Relaxed structures from a DFT study of interstitial O near the interface of amorphous HfO2 on amorphous InGaZn4O7

They can include metastable forms and reference structures, such as a clean host or a free molecule. Learned potentials proposed many of the starting structures, and made any amorphous part.

A periodic cell (Ga11Hf40In11O158Zn44, charge +2), relaxed in r2SCAN:
264
Lattice="11 0 0 0 11 0 0 0 26.5684" pbc="T T T"
O 4.411 8.564 0.093
O 3.003 6.414 0.601
O 10.994 7.131 0.578
In 1.484 2.557 0.873
O 6.729 8.94 1.032
O 9.721 9.489 0.954
Zn 0.121 10.821 1.053
Zn 7.346 7.095 1.16
O 1.911 9.981 1.181
O 6.183 5.53 1.296
Zn 2.875 8.342 1.398
Zn 5.891 1.779 1.532
O 1.312 4.509 1.488
O 5.176 10.968 1.574
In 7.992 10.428 1.75
O 10.847 1.579 2.037
Zn 4.426 5.971 1.976
Zn 3.3 0.041 2.116
Zn 10.164 7.885 2.218
O 7.783 1.401 2.376
O 2.619 1.836 2.481
O 5.354 3.271 2.58
Zn 5.497 9.108 2.634
O 8.881 4.105 2.689
Zn 6.91 4.361 2.708
Ga 9.282 2.344 2.81
O 8.42 7.243 2.813
O 4.17 7.771 2.847
Zn 1.449 5.174 3.247
O 3.438 5.398 3.612
Zn 0.968 1.83 3.727
O 0.094 6.502 3.665
O 7.012 9.922 3.672
In 3.708 3.208 3.763
O 10.247 9.172 3.94
O 3.966 10.536 3.974
In 9.023 5.697 4.143
Zn 5.747 0.25 4.395
O 1.695 3.514 4.446
O 9.953 1.861 4.542
O 7.069 4.868 4.627
Ga 3.576 7.016 4.616
O 2.166 8.347 4.563
Zn 8.221 8.718 4.584
Ga 0.387 7.944 4.788
Zn 10.151 10.932 4.763
O 5.005 2.052 5.039
O 1.272 0.292 5.093
Ga 2.728 10.015 5.17
Zn 6.356 3.348 5.484
O 8.258 7.169 5.707
O 5.043 7.384 5.665
Zn 1.034 4.678 5.93
O 10.04 4.946 5.874
Zn 9.552 3.056 6.127
Zn 6.501 6.133 6.093
O 8.875 10.345 6.114
O 2.382 6.082 6.246
O 5.986 10.842 6.388
Ga 1.175 1.347 6.645
O 0.085 7.912 6.592
O 7.754 2.398 6.732
Zn 5.361 8.974 6.709
Zn 4.66 1.3 6.784
Ga 7.676 0.481 6.932
O 0.455 2.99 6.939
O 5.341 4.496 6.882
O 3.285 9.479 6.882
In 9.462 6.547 7.345
O 2.84 1.121 7.409
Zn 10.205 9.543 7.393
Zn 3.692 5.274 7.482
Zn 1.973 7.645 7.553
O 0.081 0.292 7.696
O 7.638 5.478 7.98
O 6.352 8.318 8.301
In 6.577 3.626 8.415
O 5.214 2.008 8.52
Ga 2.65 10.447 8.464
O 7.693 0.253 8.745
Zn 0.631 3.869 8.735
O 10.706 5.571 8.746
O 3.472 6.882 8.827
O 9.403 8.361 8.764
O 1.442 9.079 8.839
O 2.596 4.134 8.894
Zn 3.3 2.342 9.217
Ga 0.219 0.909 9.437
Zn 4.626 8.349 9.367
Zn 5.74 0.511 9.602
In 6.732 6.433 9.581
O 4.183 10.236 9.587
O 2.023 0.758 9.836
O 10.649 2.579 9.813
In 7.709 9.324 9.775
O 5.329 4.886 10.038
In 10.952 8.92 10.333
Zn 8.252 1.332 10.433
O 7.347 3.093 10.411
In 3.27 5.51 10.445
O 10.094 10.856 10.383
Ga 10.271 5.906 10.474
O 6.036 7.988 10.788
O 8.413 6.103 10.883
O 4.042 2.079 11.064
O 0.519 7.09 11.132
O 6.884 10.961 11.085
Zn 5.55 3.34 11.352
O 8.919 8.853 11.494
In 3.302 10.968 11.522
Zn 8.412 4.233 11.612
O 10.398 4.528 11.717
Zn 10.748 2.604 11.769
O 1.572 9.771 11.952
O 2.257 4.607 12.082
O 3.683 6.868 12.111
Zn 9.395 10.605 12.233
O 9.069 1.575 12.314
Zn 2.04 7.936 12.259
Zn 2.703 2.692 12.363
Ga 5.156 7.931 12.45
Zn 8.314 7.368 12.535
O 4.667 9.691 12.583
O 1.02 1.782 12.941
Zn 6.325 10.776 12.915
Zn 0.543 5.456 13.052
O 5.113 4.005 13.163
O 6.509 7.059 13.371
O 3.72 0.876 13.488
O 8.164 4.086 13.553
Zn 3.45 5.131 13.628
Zn 1.036 10.807 13.691
O 6.528 1.608 13.767
Zn 6.48 5.115 13.847
Ga 8.26 2.26 13.88
O 9.541 6.639 13.877
O 1.357 7.097 13.864
O 10.182 9.957 13.877
O 7.097 9.613 14.274
O 2.93 3.183 14.377
Zn 10.705 8.101 14.42
Hf 4.778 2.205 14.633
O 10.902 4.205 14.57
Zn 4.03 10.2 14.602
O 4.442 8.195 14.839
Hf 1.099 2.635 14.931
O 2.147 9.679 14.938
O 9.353 1.576 15.216
Hf 9.275 5.192 15.284
Hf 8.716 10.376 15.316
O 3.102 5.742 15.477
O 7.255 5.909 15.516
Hf 2.497 7.694 15.542
Hf 6.452 7.884 15.45
O 0.974 0.81 15.581
O 5.09 3.765 16.031
O 8.419 8.373 16.017
O 4.731 0.739 16.067
O 8.121 3.727 16.291
O 0.559 8.052 16.271
O 7.472 0.553 16.426
O 10.134 10.056 16.642
O 1.775 3.293 16.773
Hf 1.226 10.257 16.881
O 10.022 5.988 16.956
O 5.869 9.15 16.974
Hf 3.334 4.582 17.125
O 5.489 6.61 17.05
Hf 6.487 4.793 17.162
Hf 8.75 2.028 17.289
O 2.878 8.784 17.3
Hf 9.808 8.102 17.47
Hf 5.864 0.11 17.605
O 1.975 0.668 18.085
O 10.306 1.05 18.168
O 10.207 3.523 18.203
Hf 4.531 7.992 18.201
O 3.034 6.232 18.288
Hf 0.964 2.304 18.481
O 4.902 4.249 18.461
O 8.408 6.851 18.563
O 7.48 3.147 18.688
O 0.207 9.405 18.73
O 7.672 0.739 18.802
O 8.569 9.194 18.847
O 7.718 4.584 18.874
Hf 9.752 5.372 19.009
O 4.833 9.904 18.993
O 5.192 1.507 19.227
O 2.354 3.834 19.155
O 0.372 6.811 19.391
Hf 9.561 10.757 19.576
O 5.762 7.489 19.835
Hf 1.987 5.721 20.05
Hf 4.21 3.213 20.062
Hf 7.792 7.908 20.257
Hf 1.107 8.789 20.389
O 0.806 1.959 20.499
Hf 7.19 1.958 20.46
O 2.863 7.588 20.567
O 2.476 10.282 20.626
Hf 4.418 10.961 20.582
O 9.151 1.431 20.676
O 10.777 4.602 20.727
O 8.947 6.431 20.96
O 10.98 10.41 21.103
O 3.427 1.648 21.22
O 5.831 3.367 21.19
O 3.575 4.915 21.206
O 8.495 9.672 21.349
O 6.275 0.45 21.408
O 8.273 3.65 21.537
Hf 10.322 2.767 21.632
Hf 4.791 7.488 21.681
Hf 1.694 0.697 21.923
O 4.772 9.509 21.978
O 10.99 8.008 22.055
O 1.401 5.916 22.249
O 6.8 8.069 22.191
O 7.931 2.548 22.497
Hf 10.185 5.906 22.454
O 5.811 5.953 22.602
Hf 6.716 10.065 22.814
O 1.661 3.143 22.864
Hf 10.002 9.944 22.93
O 10.891 1.173 22.965
Hf 6.52 4.188 22.967
Hf 2.879 4.6 23.111
O 1.58 9.734 23.098
O 10.343 3.968 23.281
O 3.608 7.297 23.329
O 8.33 5.556 23.539
Hf 1.565 7.675 23.467
O 8.363 0.05 23.59
O 4.614 3.541 23.652
O 8.868 8.401 23.838
O 2.43 0.959 23.866
Hf 7.184 7.147 24.14
O 5.83 0.66 24.231
O 10.963 6.763 24.478
Hf 0.56 2.458 24.566
O 6.124 8.941 24.55
O 2.427 5.69 24.78
Hf 7.744 1.453 24.909
Hf 4.129 1.895 24.881
O 7.223 3.546 24.879
Zn 9.178 4.155 24.922
O 10.8 9.773 24.879
Hf 1.899 10.406 25.148
O 9.564 2.106 25.159
O 5.661 6.09 25.206
O 2.171 8.364 25.289
Hf 3.943 7.105 25.431
O 2.462 2.956 25.578
Hf 9.894 8.149 25.7
O 3.758 0.05 25.805
O 0.027 4.099 25.787
O 8.206 7.095 25.96
O 0.858 0.943 26.092
Hf 5.582 10.132 26.173
Zn 5.974 4.392 26.253
O 7.37 0.277 26.427
O 5.275 2.552 26.375
Hf 1.124 5.666 26.409

A periodic cell (Ga11Hf40In11O158Zn44, charge +1, net moment 1 μB), relaxed in r2SCAN:
264
Lattice="11 0 0 0 11 0 0 0 26.5684" pbc="T T T"
O 4.404 8.642 0.109
O 2.98 6.48 0.629
O 10.976 7.15 0.578
In 1.486 2.574 0.844
O 6.767 9.002 0.939
O 9.71 9.526 0.928
Zn 7.339 7.144 1.139
Zn 0.116 10.849 1.051
O 1.891 10.023 1.244
O 6.178 5.581 1.32
Zn 5.902 1.828 1.445
Zn 2.868 8.395 1.406
O 5.182 0.01 1.544
O 1.3 4.526 1.465
In 7.978 10.539 1.626
O 10.854 1.615 2.027
Zn 4.42 6.025 1.969
Zn 3.316 0.084 2.103
Zn 10.16 7.942 2.204
O 7.785 1.47 2.346
O 2.621 1.877 2.464
Zn 5.525 9.162 2.529
O 5.384 3.28 2.583
O 8.896 4.151 2.675
Zn 6.921 4.391 2.699
Ga 9.293 2.388 2.788
O 8.416 7.28 2.804
O 4.207 7.827 2.847
Zn 1.457 5.199 3.223
O 3.441 5.442 3.607
O 7.033 9.969 3.6
Zn 0.979 1.859 3.714
In 3.723 3.235 3.74
O 0.101 6.524 3.66
O 10.264 9.193 3.922
O 3.962 10.589 3.97
In 9.036 5.726 4.13
Zn 5.76 0.259 4.365
O 1.707 3.545 4.433
O 9.953 1.891 4.522
Zn 8.203 8.712 4.482
O 7.085 4.887 4.628
Ga 3.613 7.069 4.585
O 2.181 8.368 4.563
Zn 10.136 10.957 4.726
Ga 0.397 7.966 4.779
O 5.008 2.068 5.028
O 1.268 0.315 5.082
Ga 2.734 10.045 5.159
Zn 6.356 3.365 5.461
O 8.265 7.207 5.683
O 5.049 7.396 5.685
Zn 1.035 4.695 5.919
O 10.04 4.965 5.864
Zn 9.55 3.075 6.109
Zn 6.516 6.149 6.091
O 8.885 10.389 6.101
O 2.366 6.096 6.271
O 5.994 10.852 6.369
Ga 1.175 1.355 6.64
O 0.084 7.939 6.582
O 7.755 2.418 6.728
Zn 5.363 8.991 6.728
Zn 4.662 1.306 6.765
Ga 7.675 0.5 6.926
O 0.452 2.997 6.923
O 5.343 4.503 6.871
O 3.298 9.508 6.87
In 9.462 6.571 7.326
O 2.843 1.138 7.405
Zn 10.184 9.564 7.368
Zn 3.697 5.287 7.465
Zn 1.975 7.647 7.555
O 0.104 0.288 7.704
O 7.63 5.51 7.962
O 6.348 8.337 8.33
In 6.583 3.636 8.397
O 5.224 2.007 8.506
Ga 2.662 10.456 8.456
O 7.697 0.255 8.739
Zn 0.645 3.878 8.717
O 10.708 5.575 8.717
O 3.498 6.89 8.836
O 9.407 8.384 8.758
O 1.473 9.076 8.842
O 2.609 4.136 8.881
Zn 3.315 2.345 9.204
Ga 0.235 0.918 9.44
Zn 4.632 8.356 9.425
Zn 5.752 0.523 9.607
In 6.726 6.45 9.58
O 4.194 10.246 9.589
O 2.037 0.762 9.836
O 10.665 2.59 9.801
In 7.713 9.329 9.791
O 5.349 4.879 10.027
In 10.961 8.938 10.315
Zn 8.275 1.317 10.42
O 7.361 3.08 10.379
In 3.295 5.507 10.434
Ga 10.289 5.914 10.447
O 10.107 10.874 10.396
O 8.432 6.118 10.849
O 6.041 7.979 10.837
O 4.056 2.079 11.055
O 0.535 7.102 11.088
O 6.901 10.954 11.087
Zn 5.567 3.33 11.34
O 8.941 8.868 11.503
In 3.316 10.96 11.521
Zn 8.417 4.244 11.558
O 10.408 4.537 11.692
Zn 10.737 2.612 11.762
O 1.579 9.763 11.936
O 2.257 4.604 12.045
O 3.715 6.859 12.114
Zn 2.059 7.922 12.2
O 9.072 1.564 12.298
Zn 2.669 2.68 12.316
Zn 9.437 10.606 12.274
Zn 8.337 7.364 12.514
Ga 5.171 7.928 12.549
O 4.713 9.714 12.588
O 0.994 1.777 12.935
Zn 6.404 10.721 12.934
Zn 0.538 5.441 13.044
O 5.126 4.001 13.145
O 6.583 7.066 13.403
O 3.628 0.865 13.477
O 8.153 4.074 13.475
Zn 3.458 5.118 13.598
O 6.487 1.589 13.714
Zn 1.055 10.817 13.694
Ga 8.209 2.25 13.825
Zn 6.491 5.118 13.826
O 9.582 6.627 13.836
O 1.395 7.078 13.804
O 10.193 9.917 13.921
O 2.926 3.194 14.308
Zn 10.757 8.074 14.396
O 7.122 9.636 14.393
Hf 4.747 2.18 14.581
O 10.883 4.164 14.573
Zn 4.081 10.19 14.585
O 4.522 8.159 14.739
Hf 1.14 2.647 14.935
O 2.176 9.684 14.907
O 9.135 1.399 15.183
Hf 9.266 5.218 15.267
Hf 8.777 10.26 15.434
O 3.098 5.712 15.455
O 7.228 5.83 15.54
Hf 2.581 7.672 15.459
O 0.915 0.826 15.593
Hf 6.505 7.812 15.552
O 4.802 0.651 15.977
O 5.01 3.676 15.996
O 8.151 3.669 16.087
O 8.481 8.271 16.109
O 0.655 7.9 16.216
O 10.271 9.914 16.679
O 1.81 3.274 16.771
O 7.643 0.354 16.881
Hf 1.32 10.226 16.876
O 9.892 5.915 17.001
O 5.418 6.511 17.035
O 5.86 9.066 17.044
Hf 6.484 4.549 17.136
Hf 8.801 2.121 17.201
Hf 3.319 4.609 17.152
O 2.947 8.746 17.199
Hf 10.081 7.928 17.532
Hf 5.744 0.036 17.668
O 1.974 0.68 18.067
O 10.238 3.496 18.062
O 10.208 1.013 18.247
Hf 4.503 7.882 18.227
O 7.26 2.807 18.28
O 2.984 6.228 18.336
O 4.87 4.214 18.446
Hf 0.935 2.285 18.492
O 8.085 6.791 18.55
O 7.635 5.411 18.67
O 0.453 9.345 18.689
O 8.896 8.857 18.987
O 4.667 9.882 18.991
O 7.432 0.186 19.068
O 5.081 1.496 19.191
O 2.313 3.819 19.169
Hf 9.645 5.16 19.179
O 0.216 6.737 19.221
Hf 9.526 10.67 19.608
O 5.718 7.494 19.874
Hf 4.187 3.25 20.084
Hf 1.839 5.681 20.095
Hf 7.23 2.094 20.313
O 8.672 3.691 20.391
Hf 7.758 7.878 20.383
Hf 1.163 8.856 20.443
O 0.649 2.003 20.5
Hf 4.392 0.014 20.584
O 2.789 7.581 20.614
O 10.975 4.672 20.728
O 2.438 10.377 20.67
O 8.993 1.208 20.787
O 8.95 6.428 20.974
O 5.903 3.47 21.093
O 10.933 10.407 21.095
O 3.383 1.713 21.223
O 3.531 4.943 21.201
O 6.248 0.554 21.377
O 8.425 9.625 21.363
Hf 10.047 2.8 21.565
Hf 4.755 7.458 21.703
Hf 1.612 0.81 21.916
O 4.761 9.52 21.931
O 10.998 7.997 22.044
O 6.749 8.073 22.23
O 1.415 5.94 22.315
Hf 10.196 5.954 22.508
O 5.777 5.941 22.624
O 7.849 2.586 22.664
Hf 6.649 10.123 22.763
O 1.69 3.164 22.887
Hf 9.97 9.926 22.929
O 10.824 1.186 22.966
Hf 6.542 4.118 22.985
Hf 2.892 4.615 23.134
O 1.541 9.751 23.084
O 10.305 3.995 23.206
O 3.607 7.397 23.374
O 8.293 5.535 23.488
Hf 1.57 7.711 23.48
O 4.62 3.513 23.617
O 8.339 10.944 23.614
O 8.91 8.297 23.802
O 2.38 0.981 23.85
Hf 7.145 7.138 24.133
O 5.759 0.647 24.207
Hf 0.515 2.489 24.521
O 10.974 6.759 24.494
O 6.126 8.96 24.541
Hf 7.757 1.559 24.686
O 2.459 5.724 24.803
Hf 4.076 1.917 24.866
Zn 9.144 4.198 24.914
O 10.764 9.775 24.868
O 7.18 3.623 24.976
O 9.543 2.156 25.141
Hf 1.854 10.44 25.122
O 5.63 6.147 25.246
O 2.13 8.405 25.315
O 2.408 2.991 25.543
Hf 3.935 7.177 25.461
O 10.998 4.156 25.735
Hf 9.874 8.146 25.692
O 3.709 0.078 25.795
O 8.201 7.068 25.947
O 0.824 0.968 26.076
Hf 5.585 10.216 26.093
O 7.295 0.439 26.344
Zn 5.92 4.436 26.282
O 5.119 2.638 26.387
Hf 1.113 5.694 26.391

A periodic cell (Ga11Hf40In11O158Zn44), relaxed in r2SCAN:
264
Lattice="11 0 0 0 11 0 0 0 26.5684" pbc="T T T"
O 4.379 8.669 0.147
O 2.961 6.515 0.648
O 10.964 7.173 0.568
In 1.488 2.567 0.852
O 6.765 9.022 0.931
O 9.709 9.551 0.897
Zn 7.34 7.163 1.133
Zn 0.147 10.842 1.055
O 6.177 5.601 1.334
Zn 5.91 1.84 1.431
O 1.3 4.528 1.47
Zn 2.854 8.408 1.451
O 1.858 10.011 1.46
O 5.17 0.027 1.559
In 7.982 10.559 1.611
O 10.864 1.625 2.029
Zn 4.42 6.056 1.97
Zn 3.319 0.094 2.158
Zn 10.164 7.971 2.191
O 7.798 1.482 2.355
O 2.631 1.899 2.478
Zn 5.532 9.177 2.526
O 5.406 3.282 2.593
O 8.906 4.165 2.68
Zn 6.93 4.407 2.702
Ga 9.305 2.401 2.789
O 8.425 7.296 2.797
O 4.229 7.838 2.877
Zn 1.467 5.206 3.225
O 3.45 5.452 3.61
O 7.047 9.984 3.595
Zn 0.99 1.871 3.721
In 3.739 3.251 3.745
O 0.112 6.535 3.657
O 10.268 9.204 3.917
O 3.987 10.606 4.01
In 9.046 5.745 4.129
Zn 5.787 0.275 4.371
O 1.72 3.558 4.443
O 9.968 1.905 4.524
Zn 8.213 8.728 4.48
O 7.098 4.904 4.633
Ga 3.624 7.074 4.604
O 2.192 8.375 4.577
Zn 10.149 10.968 4.727
Ga 0.406 7.98 4.772
O 5.026 2.084 5.033
O 1.275 0.323 5.089
Ga 2.741 10.053 5.172
Zn 6.372 3.379 5.468
O 8.277 7.223 5.681
O 5.058 7.401 5.708
Zn 1.045 4.711 5.925
O 10.049 4.981 5.865
Zn 9.563 3.09 6.113
Zn 6.53 6.161 6.105
O 8.898 10.401 6.101
O 2.383 6.108 6.271
O 6.011 10.864 6.375
Ga 1.183 1.369 6.644
O 0.092 7.95 6.575
O 7.77 2.432 6.73
Zn 5.374 9.004 6.74
Zn 4.673 1.315 6.764
Ga 7.692 0.513 6.934
O 0.464 3.014 6.927
O 5.35 4.512 6.875
O 3.308 9.512 6.88
In 9.47 6.589 7.331
O 2.852 1.145 7.4
Zn 10.203 9.576 7.374
Zn 3.71 5.303 7.479
Zn 1.988 7.663 7.554
O 0.1 0.313 7.702
O 7.632 5.53 7.964
O 6.357 8.349 8.338
In 6.587 3.652 8.406
O 5.232 2.018 8.503
Ga 2.671 10.466 8.46
O 7.709 0.269 8.745
Zn 0.653 3.89 8.726
O 10.708 5.583 8.72
O 3.5 6.902 8.841
O 9.414 8.395 8.753
O 1.463 9.096 8.825
O 2.616 4.148 8.885
Zn 3.321 2.357 9.209
Ga 0.242 0.928 9.443
Zn 4.644 8.359 9.442
Zn 5.756 0.539 9.611
In 6.741 6.46 9.601
O 4.203 10.252 9.586
O 2.046 0.772 9.83
O 10.673 2.599 9.803
In 7.72 9.341 9.798
O 5.356 4.889 10.028
In 10.971 8.946 10.323
Zn 8.273 1.332 10.439
O 7.367 3.097 10.381
In 3.301 5.518 10.447
O 10.115 10.88 10.393
Ga 10.297 5.921 10.455
O 6.053 7.991 10.848
O 8.444 6.122 10.86
O 4.069 2.082 11.047
O 0.554 7.106 11.076
O 6.9 10.969 11.088
Zn 5.574 3.338 11.349
O 8.955 8.87 11.496
In 3.337 10.96 11.521
Zn 8.43 4.249 11.577
O 10.424 4.542 11.692
Zn 10.736 2.613 11.77
O 1.597 9.765 11.912
O 2.279 4.596 12.053
O 3.721 6.879 12.096
Zn 2.066 7.929 12.211
O 9.069 1.572 12.307
Zn 2.69 2.666 12.34
Zn 9.444 10.616 12.27
Zn 8.34 7.386 12.539
Ga 5.176 7.933 12.574
O 4.729 9.723 12.59
O 1.001 1.77 12.923
Zn 6.415 10.743 12.947
Zn 0.553 5.434 13.058
O 5.123 3.986 13.153
O 6.582 7.028 13.392
O 3.666 0.875 13.461
O 8.164 4.072 13.482
Zn 3.454 5.08 13.623
Zn 1.073 10.804 13.685
O 6.529 1.59 13.772
Zn 6.497 5.096 13.838
O 1.401 7.074 13.805
Ga 8.263 2.256 13.896
O 9.575 6.623 13.857
O 10.234 9.913 13.887
O 2.904 3.165 14.334
O 7.198 9.564 14.288
Zn 10.76 8.065 14.407
Hf 4.757 2.171 14.612
O 10.899 4.189 14.559
Zn 4.091 10.198 14.602
O 4.546 8.159 14.726
Hf 1.098 2.619 14.937
O 2.199 9.65 14.872
O 9.36 1.48 15.174
Hf 9.268 5.192 15.281
O 3.098 5.712 15.449
Hf 8.794 10.281 15.386
O 7.245 5.828 15.545
Hf 2.591 7.675 15.465
Hf 6.538 7.815 15.533
O 1.015 0.783 15.568
O 4.768 0.661 16.007
O 4.991 3.694 15.996
O 8.136 3.628 16.081
O 8.5 8.302 16.101
O 0.667 7.906 16.222
O 7.542 0.438 16.509
O 10.276 9.942 16.666
O 1.765 3.284 16.768
Hf 1.337 10.227 16.88
O 9.882 5.933 17.003
O 5.432 6.556 17.016
O 5.916 9.103 17.015
Hf 6.478 4.553 17.137
Hf 8.708 2.033 17.225
Hf 3.286 4.616 17.154
O 2.983 8.78 17.186
Hf 10.076 7.957 17.534
Hf 5.862 0.088 17.65
O 1.943 0.698 18.078
O 10.206 3.506 18.082
O 10.205 1.032 18.241
Hf 4.55 7.935 18.195
O 7.21 2.905 18.275
O 2.965 6.258 18.316
O 4.84 4.253 18.439
Hf 0.906 2.311 18.49
O 8.071 6.832 18.542
O 7.622 5.452 18.661
O 0.479 9.313 18.656
O 7.561 0.437 18.964
O 8.878 8.895 18.997
O 4.781 9.909 18.99
O 5.101 1.53 19.197
O 2.293 3.85 19.165
Hf 9.625 5.157 19.162
O 0.187 6.737 19.216
Hf 9.42 10.744 19.603
O 5.699 7.488 19.875
Hf 4.185 3.282 20.079
Hf 1.823 5.719 20.074
Hf 7.214 2.083 20.31
O 8.646 3.692 20.398
Hf 7.734 7.894 20.381
Hf 1.133 8.899 20.438
O 0.623 2.043 20.509
Hf 4.388 0.044 20.557
O 2.748 7.607 20.627
O 2.426 10.41 20.614
O 10.94 4.703 20.748
O 8.973 1.218 20.891
O 8.918 6.449 20.978
O 5.887 3.493 21.101
O 10.904 10.44 21.079
O 3.352 1.744 21.186
O 3.521 4.988 21.192
O 6.187 0.595 21.429
O 8.369 9.653 21.367
Hf 10.025 2.826 21.578
Hf 4.721 7.474 21.694
Hf 1.597 0.828 21.877
O 4.72 9.533 21.917
O 10.955 8.033 22.052
O 6.711 8.095 22.231
O 1.388 5.975 22.317
Hf 10.181 5.97 22.489
O 5.748 5.964 22.643
O 7.825 2.61 22.715
Hf 6.595 10.148 22.77
O 1.684 3.231 22.918
Hf 9.911 9.966 22.894
O 10.833 1.202 22.984
Hf 6.519 4.139 22.987
O 1.586 9.771 23.023
Hf 2.893 4.679 23.131
O 10.284 4.013 23.223
O 3.572 7.378 23.368
O 8.268 5.557 23.485
Hf 1.537 7.744 23.467
O 4.6 3.541 23.632
O 8.295 10.964 23.627
O 2.405 1.018 23.8
O 8.859 8.335 23.807
Hf 7.111 7.157 24.127
O 5.722 0.663 24.245
Hf 0.499 2.531 24.521
O 10.954 6.784 24.49
O 6.057 8.969 24.55
Hf 7.741 1.594 24.69
O 2.445 5.742 24.832
O 10.773 9.766 24.8
Hf 4.059 1.942 24.87
Zn 9.116 4.232 24.92
O 7.158 3.656 25
Hf 1.84 10.48 25.027
O 9.527 2.174 25.153
O 5.601 6.18 25.267
O 2.135 8.461 25.293
Hf 3.909 7.22 25.47
O 2.377 2.994 25.562
O 10.967 4.183 25.747
Hf 9.855 8.165 25.667
O 3.66 0.096 25.809
O 8.19 7.076 25.94
O 0.819 0.954 26.062
Hf 5.549 10.243 26.102
Zn 5.894 4.466 26.29
O 7.256 0.479 26.363
O 5.086 2.67 26.402
Hf 1.096 5.703 26.405
